Relaxed structures from a DFT study of the aqueous cleavage of the Si-C bond of Si(OH)2F-CH3 (a cluster model of a low-k organosilicate) by F⁻; 3 further explicit waters

They can include metastable forms and fragments. Learned potentials proposed many of the starting structures.

The reactants' complex (1 C, 2 F, 11 H, 5 O and 1 Si atoms, charge -1, singlet), relaxed in B3LYP-D4 in a continuum of water:
20
pbc="F F F"
O -1.377 -0.2 1.454
Si -1.572 -0.006 -0.148
O -0.811 1.313 -0.736
F -0.853 -1.302 -0.861
C -3.344 -0.019 -0.629
F 1.02 -0.054 2.226
O 1.841 -1.775 0.429
O 3.209 0.099 -1.049
O 1.544 1.805 0.439
H 2.933 0.027 -1.975
H 0.077 1.556 -0.341
H -3.826 -0.958 -0.315
H -3.878 0.819 -0.153
H -3.451 0.079 -1.72
H -0.434 -0.146 1.827
H 1.026 -1.938 -0.074
H 2.749 -0.647 -0.586
H 1.554 -1.16 1.16
H 1.41 1.169 1.192
H 2.186 1.337 -0.142

The products' complex (1 C, 2 F, 11 H, 5 O and 1 Si atoms, charge -1, singlet), relaxed in B3LYP-D4 in a continuum of water:
20
pbc="F F F"
O 1.466 -0.363 0.24
Si 0.402 -1.608 0.642
O -1.234 -1.43 0.277
F 0.65 -2.285 -0.892
C -0.64 2.381 0.797
F 0.146 -0.9 2.213
O 1.073 0.835 -2.197
O 0.972 -3.018 1.347
O -1.636 0.001 -2.12
H 1.547 0.31 0.932
H -1.735 -1.004 0.988
H -1.346 1.539 0.815
H -0.225 2.484 -0.215
H 0.177 2.186 1.508
H 1.587 0.342 -2.854
H 1.276 0.396 -1.335
H 0.972 -2.985 2.314
H -1.16 3.308 1.08
H -1.569 -0.527 -1.295
H -0.721 0.336 -2.245

An intermediate (1 C, 2 F, 11 H, 5 O and 1 Si atoms, charge -1, singlet), relaxed in B3LYP-D4 in a continuum of water:
20
pbc="F F F"
O 0.328 -0.821 1.673
Si 1.12 0.112 0.501
O 0.875 -0.236 -1.141
F -0.303 1.119 0.434
C 2.248 1.515 1.012
F 2.457 -1.038 0.516
O -1.359 -0.523 -2.68
O -2.288 -1.715 1.267
O -2.784 0.458 -0.495
H 0.866 -1.571 1.965
H 1.536 -0.856 -1.483
H 2.739 1.273 1.969
H 1.727 2.477 1.123
H 3.052 1.641 0.268
H -0.534 -0.39 -2.147
H -1.287 0.105 -3.414
H -2.612 -1.032 0.642
H -1.363 -1.43 1.442
H -2.46 0.101 -1.353
H -1.959 0.81 -0.099

A reactant or product on its own (1 C, 1 F, 5 H, 2 O and 1 Si atoms, singlet), relaxed in B3LYP-D4 in a continuum of water:
10
pbc="F F F"
C 1.199 0.832 0.061
Si -0.3 -0.211 0.174
O -0.021 -1.671 -0.51
O -1.58 0.573 -0.477
F -0.668 -0.489 1.735
H 2.05 0.339 0.557
H 1.465 1.008 -0.993
H 1.029 1.806 0.545
H -0.723 -2.337 -0.564
H -2.451 0.149 -0.529
